Relaxed structures from a DFT study of cyclo[CH2CH2CH2CH2CH] adsorbed on Ni-terminated δ-Ni2Si(100) (axes b < a < c)

They can include metastable forms and reference structures, such as a clean host or a free molecule. Learned potentials proposed many of the starting structures, and made any amorphous part.

A slab (C5H9Ni48Si24), relaxed in rev-vdW-DF2 with the first 32 atoms held:
86
Lattice="10.2355 0 0 -0.551 10.2207 0 0 0 25" pbc="T T F"
Ni 0.311 1.679 6
Ni 7.85 4.234 6
Ni 5.154 6.789 6
Ni 2.457 9.344 6
Ni 4.737 0.949 6.646
Ni 2.041 3.504 6.646
Ni 9.58 6.059 6.646
Ni 6.883 8.614 6.646
Si 9.008 0.055 6.872
Si 6.311 2.61 6.872
Si 3.615 5.165 6.872
Si 0.918 7.72 6.872
Si 2.542 1.332 7.232
Si -0.155 3.887 7.232
Si 7.384 6.443 7.232
Si 4.687 8.998 7.232
Ni 8.507 2.226 7.459
Ni 5.81 4.782 7.459
Ni 3.114 7.337 7.459
Ni 0.417 9.892 7.459
Ni 6.777 0.401 8.104
Ni 4.081 2.956 8.104
Ni 1.384 5.511 8.104
Ni 8.923 8.067 8.104
Ni 0.762 2.154 8.508
Ni 8.3 4.709 8.508
Ni 5.604 7.264 8.508
Ni 2.907 9.819 8.508
Ni 9.268 0.329 9.154
Ni 6.571 2.884 9.154
Ni 3.874 5.439 9.154
Ni 1.178 7.994 9.154
Si 4.989 1.23 9.347
Si 2.305 3.772 9.348
Si 9.845 6.325 9.326
Si 7.136 8.891 9.3
Si 8.731 2.476 9.785
Si 6.034 5.016 9.789
Si 3.349 7.575 9.787
Si 0.641 10.128 9.785
Ni 2.772 1.576 9.938
Ni 0.086 4.13 9.928
Ni 7.623 6.692 9.884
Ni 4.918 9.252 9.912
Ni 7.174 0.867 10.54
Ni 4.502 3.4 10.544
Ni 1.824 5.941 10.528
Ni 9.341 8.49 10.593
Ni 7.893 4.293 11.049
Ni 0.333 1.705 11.055
Ni 5.204 6.825 11.055
Ni 2.479 9.369 11.055
Ni 6.877 8.594 11.515
Ni 4.712 0.921 11.582
Ni 2.017 3.474 11.579
Ni 9.557 6.053 11.555
Si 8.938 0.023 12.074
Si 0.875 7.64 12.131
Ni 8.462 2.226 12.228
Ni 5.791 4.749 12.234
Si 7.369 6.437 12.193
Ni 3.106 7.294 12.23
Si 4.677 8.975 12.225
Ni 0.376 9.846 12.241
Si 2.511 1.3 12.266
Si 6.223 2.527 12.318
Si -0.172 3.88 12.258
Si 3.551 5.076 12.295
Ni 6.763 0.34 12.889
Ni 4.029 2.904 12.91
Ni 1.345 5.481 12.878
Ni 8.82 8.024 13.051
H 9.63 8.831 14.31
H 5.839 7.409 14.595
C 8.048 7.215 14.703
H 6.667 9.727 14.651
H 8.312 6.158 14.821
C 9.068 8.215 15.179
C 6.689 7.634 15.257
C 6.841 9.121 15.581
H -0.291 7.764 15.665
H 9.248 0.066 15.876
C 8.306 9.268 16.011
H 6.516 7.071 16.195
H 6.124 9.488 16.327
H 8.41 9.006 17.077

A slab (C5H9Ni48Si24), relaxed in rev-vdW-DF2 with the first 32 atoms held:
86
Lattice="10.2355 0 0 -0.551 10.2207 0 0 0 25" pbc="T T F"
Ni 0.311 1.679 6
Ni 7.85 4.234 6
Ni 5.154 6.789 6
Ni 2.457 9.344 6
Ni 4.737 0.949 6.646
Ni 2.041 3.504 6.646
Ni 9.58 6.059 6.646
Ni 6.883 8.614 6.646
Si 9.008 0.055 6.872
Si 6.311 2.61 6.872
Si 3.615 5.165 6.872
Si 0.918 7.72 6.872
Si 2.542 1.332 7.232
Si -0.155 3.887 7.232
Si 7.384 6.443 7.232
Si 4.687 8.998 7.232
Ni 8.507 2.226 7.459
Ni 5.81 4.782 7.459
Ni 3.114 7.337 7.459
Ni 0.417 9.892 7.459
Ni 6.777 0.401 8.104
Ni 4.081 2.956 8.104
Ni 1.384 5.511 8.104
Ni 8.923 8.067 8.104
Ni 0.762 2.154 8.508
Ni 8.3 4.709 8.508
Ni 5.604 7.264 8.508
Ni 2.907 9.819 8.508
Ni 9.268 0.329 9.154
Ni 6.571 2.884 9.154
Ni 3.874 5.439 9.154
Ni 1.178 7.994 9.154
Si 5.001 1.22 9.342
Si 2.294 3.777 9.328
Si 9.839 6.327 9.33
Si 7.14 8.892 9.343
Si 8.732 2.464 9.78
Si 6.042 5.014 9.795
Si 3.335 7.57 9.792
Si 0.636 10.136 9.794
Ni 2.78 1.576 9.903
Ni 7.614 6.693 9.906
Ni 4.914 9.237 9.923
Ni 0.08 4.135 9.958
Ni 7.178 0.824 10.524
Ni 4.493 3.393 10.533
Ni 9.337 8.501 10.533
Ni 1.797 5.948 10.568
Ni 5.188 6.818 11.044
Ni 2.483 9.38 11.043
Ni 0.361 1.745 11.058
Ni 7.912 4.285 11.062
Ni 4.707 0.918 11.57
Ni 2.023 3.503 11.551
Ni 9.577 6.037 11.554
Ni 6.854 8.584 11.571
Si 2.517 1.327 12.224
Ni 8.456 2.172 12.158
Ni 5.79 4.743 12.215
Si 7.379 6.42 12.227
Ni 3.087 7.31 12.223
Ni 0.378 9.872 12.215
Si 6.234 2.528 12.279
Si -0.186 3.847 12.348
Si 3.561 5.096 12.258
Si 0.85 7.664 12.251
Si 4.665 8.974 12.253
Si 8.377 10.194 12.288
Ni 6.728 0.352 12.897
Ni 4.041 2.917 12.889
Ni 1.364 5.495 12.939
Ni 8.887 8.025 12.891
H 0.643 2.017 14.333
C 0.152 4.167 14.286
H 8.255 4.828 14.351
H 0.878 5.027 14.546
C 0.728 2.899 14.989
C 9.061 4.51 15.029
H 8.246 2.505 15.094
H 1.798 3.019 15.218
H 9.235 5.343 15.733
C 8.717 3.227 15.788
C 10.084 2.697 16.232
H 10.061 1.647 16.559
H 8.016 3.4 16.618
H 0.227 3.303 17.074

A slab (C5H9Ni48Si24), relaxed in rev-vdW-DF2 with the first 32 atoms held:
86
Lattice="10.2355 0 0 -0.551 10.2207 0 0 0 25" pbc="T T F"
Ni 0.311 1.679 6
Ni 7.85 4.234 6
Ni 5.154 6.789 6
Ni 2.457 9.344 6
Ni 4.737 0.949 6.646
Ni 2.041 3.504 6.646
Ni 9.58 6.059 6.646
Ni 6.883 8.614 6.646
Si 9.008 0.055 6.872
Si 6.311 2.61 6.872
Si 3.615 5.165 6.872
Si 0.918 7.72 6.872
Si 2.542 1.332 7.232
Si -0.155 3.887 7.232
Si 7.384 6.443 7.232
Si 4.687 8.998 7.232
Ni 8.507 2.226 7.459
Ni 5.81 4.782 7.459
Ni 3.114 7.337 7.459
Ni 0.417 9.892 7.459
Ni 6.777 0.401 8.104
Ni 4.081 2.956 8.104
Ni 1.384 5.511 8.104
Ni 8.923 8.067 8.104
Ni 0.762 2.154 8.508
Ni 8.3 4.709 8.508
Ni 5.604 7.264 8.508
Ni 2.907 9.819 8.508
Ni 9.268 0.329 9.154
Ni 6.571 2.884 9.154
Ni 3.874 5.439 9.154
Ni 1.178 7.994 9.154
Si 5.002 1.212 9.319
Si 2.289 3.781 9.303
Si 9.832 6.339 9.356
Si 7.149 8.883 9.351
Si 6.05 5.032 9.737
Si 8.737 2.475 9.79
Si 3.348 7.587 9.78
Si 0.646 10.133 9.788
Ni 2.789 1.592 9.886
Ni 0.069 4.137 9.933
Ni 7.621 6.691 9.942
Ni 4.928 9.24 9.937
Ni 7.221 0.822 10.523
Ni 1.765 5.981 10.526
Ni 9.349 8.516 10.545
Ni 4.548 3.42 10.609
Ni 0.359 1.717 11.046
Ni 2.506 9.417 11.04
Ni 7.784 4.27 11.084
Ni 5.198 6.737 11.072
Ni 2.036 3.477 11.528
Ni 4.716 0.959 11.553
Ni 9.545 6.008 11.593
Ni 6.846 8.577 11.582
Si 3.564 5.135 11.994
Si 6.278 2.55 12.098
Si 2.537 1.341 12.195
Ni 8.504 2.19 12.214
Ni 3.075 7.341 12.181
Ni 0.404 9.862 12.23
Si -0.154 3.858 12.266
Si 7.346 6.403 12.262
Si 0.828 7.632 12.293
Si 4.667 8.994 12.267
Si 8.393 10.186 12.278
Ni 5.755 4.733 12.569
Ni 6.739 0.381 12.868
Ni 1.393 5.452 12.877
Ni 8.868 8.01 12.901
Ni 4.061 2.999 13.031
H 3.701 2.256 14.473
C 5.039 4.18 14.548
H 4.411 6.321 14.522
H 6.132 4.101 14.689
H 2.337 5.002 14.771
C 4.309 2.993 15.18
C 4.428 5.442 15.184
H 4.998 2.27 15.639
C 3.036 5.011 15.645
C 3.254 3.579 16.141
H 5.044 5.715 16.062
H 2.331 2.981 16.177
H 2.594 5.677 16.399
H 3.68 3.6 17.158

A slab (C5H9Ni48Si24), relaxed in rev-vdW-DF2 with the first 32 atoms held:
86
Lattice="10.2355 0 0 -0.551 10.2207 0 0 0 25" pbc="T T F"
Ni 0.311 1.679 6
Ni 7.85 4.234 6
Ni 5.154 6.789 6
Ni 2.457 9.344 6
Ni 4.737 0.949 6.646
Ni 2.041 3.504 6.646
Ni 9.58 6.059 6.646
Ni 6.883 8.614 6.646
Si 9.008 0.055 6.872
Si 6.311 2.61 6.872
Si 3.615 5.165 6.872
Si 0.918 7.72 6.872
Si 2.542 1.332 7.232
Si -0.155 3.887 7.232
Si 7.384 6.443 7.232
Si 4.687 8.998 7.232
Ni 8.507 2.226 7.459
Ni 5.81 4.782 7.459
Ni 3.114 7.337 7.459
Ni 0.417 9.892 7.459
Ni 6.777 0.401 8.104
Ni 4.081 2.956 8.104
Ni 1.384 5.511 8.104
Ni 8.923 8.067 8.104
Ni 0.762 2.154 8.508
Ni 8.3 4.709 8.508
Ni 5.604 7.264 8.508
Ni 2.907 9.819 8.508
Ni 9.268 0.329 9.154
Ni 6.571 2.884 9.154
Ni 3.874 5.439 9.154
Ni 1.178 7.994 9.154
Si 5.003 1.215 9.326
Si 2.294 3.78 9.3
Si 9.832 6.34 9.347
Si 7.147 8.882 9.348
Si 8.742 2.465 9.786
Si 6.035 5.019 9.785
Si 3.338 7.587 9.785
Si 0.641 10.127 9.789
Ni 2.781 1.582 9.884
Ni 0.076 4.142 9.912
Ni 7.615 6.686 9.938
Ni 4.928 9.241 9.928
Ni 7.217 0.831 10.528
Ni 1.781 5.978 10.54
Ni 9.345 8.511 10.545
Ni 4.499 3.38 10.593
Ni 2.499 9.404 11.049
Ni 0.363 1.716 11.055
Ni 7.874 4.259 11.055
Ni 5.176 6.816 11.054
Ni 2.036 3.484 11.516
Ni 4.715 0.943 11.555
Ni 9.555 6.032 11.582
Ni 6.86 8.585 11.579
Si 6.27 2.53 12.127
Si 3.547 5.135 12.07
Si 2.527 1.328 12.195
Ni 8.501 2.184 12.229
Si -0.164 3.866 12.227
Ni 5.77 4.737 12.241
Ni 3.07 7.338 12.227
Ni 0.398 9.861 12.235
Si 7.355 6.411 12.266
Si 0.831 7.639 12.317
Si 4.671 8.992 12.259
Si 8.394 10.187 12.295
Ni 6.739 0.372 12.877
Ni 1.372 5.452 12.889
Ni 8.872 8.015 12.91
Ni 3.98 2.916 13.051
H 4.806 3.725 14.296
H 1.009 2.338 14.615
C 3.217 2.124 14.713
H 1.856 4.648 14.654
H 3.472 1.066 14.834
C 4.247 3.119 15.176
C 1.865 2.558 15.272
C 2.031 4.046 15.586
H 5.125 2.665 15.656
H 3.899 5.198 15.861
C 3.5 4.184 16.006
H 1.69 2.002 16.213
H 1.322 4.423 16.335
H 3.609 3.928 17.073

A slab (C5H9Ni48Si24), relaxed in rev-vdW-DF2 with the first 32 atoms held:
86
Lattice="10.2355 0 0 -0.551 10.2207 0 0 0 25" pbc="T T F"
Ni 0.311 1.679 6
Ni 7.85 4.234 6
Ni 5.154 6.789 6
Ni 2.457 9.344 6
Ni 4.737 0.949 6.646
Ni 2.041 3.504 6.646
Ni 9.58 6.059 6.646
Ni 6.883 8.614 6.646
Si 9.008 0.055 6.872
Si 6.311 2.61 6.872
Si 3.615 5.165 6.872
Si 0.918 7.72 6.872
Si 2.542 1.332 7.232
Si -0.155 3.887 7.232
Si 7.384 6.443 7.232
Si 4.687 8.998 7.232
Ni 8.507 2.226 7.459
Ni 5.81 4.782 7.459
Ni 3.114 7.337 7.459
Ni 0.417 9.892 7.459
Ni 6.777 0.401 8.104
Ni 4.081 2.956 8.104
Ni 1.384 5.511 8.104
Ni 8.923 8.067 8.104
Ni 0.762 2.154 8.508
Ni 8.3 4.709 8.508
Ni 5.604 7.264 8.508
Ni 2.907 9.819 8.508
Ni 9.268 0.329 9.154
Ni 6.571 2.884 9.154
Ni 3.874 5.439 9.154
Ni 1.178 7.994 9.154
Si 4.994 1.226 9.342
Si 2.304 3.775 9.343
Si 9.833 6.332 9.331
Si 7.142 8.882 9.327
Si 8.726 2.471 9.794
Si 6.035 5.019 9.78
Si 3.345 7.569 9.794
Si 0.638 10.126 9.792
Ni 2.768 1.571 9.923
Ni 0.083 4.131 9.906
Ni 4.918 9.249 9.903
Ni 7.618 6.69 9.958
Ni 7.191 0.837 10.533
Ni 4.481 3.379 10.525
Ni 1.796 5.948 10.533
Ni 9.337 8.503 10.568
Ni 0.338 1.715 11.044
Ni 2.491 9.372 11.043
Ni 7.897 4.298 11.062
Ni 5.217 6.843 11.058
Ni 6.883 8.598 11.55
Ni 4.708 0.917 11.569
Ni 2.012 3.474 11.571
Ni 9.557 6.055 11.555
Ni 8.469 2.205 12.215
Si -0.177 3.881 12.227
Ni 5.758 4.728 12.159
Ni 3.095 7.297 12.214
Si 4.684 8.974 12.223
Ni 0.391 9.864 12.223
Si 2.519 1.308 12.253
Si 6.234 2.529 12.279
Si 3.537 5.081 12.288
Si 7.344 6.411 12.348
Si 0.865 7.65 12.251
Si 8.392 10.218 12.258
Ni 6.74 0.36 12.889
Ni 4.035 2.905 12.897
Ni 1.344 5.473 12.891
Ni 8.908 8.046 12.939
C 7.642 6.769 14.286
H 5.471 7.157 14.326
H 8.408 4.671 14.356
H 8.466 7.536 14.546
C 8.047 5.461 15.031
C 6.346 7.283 14.985
H 6.083 4.551 15.087
H 6.414 8.358 15.215
H 8.866 5.676 15.74
C 6.778 5.055 15.785
C 6.181 6.395 16.227
H 5.132 6.32 16.549
H 6.981 4.363 16.615
H 6.764 6.801 17.072
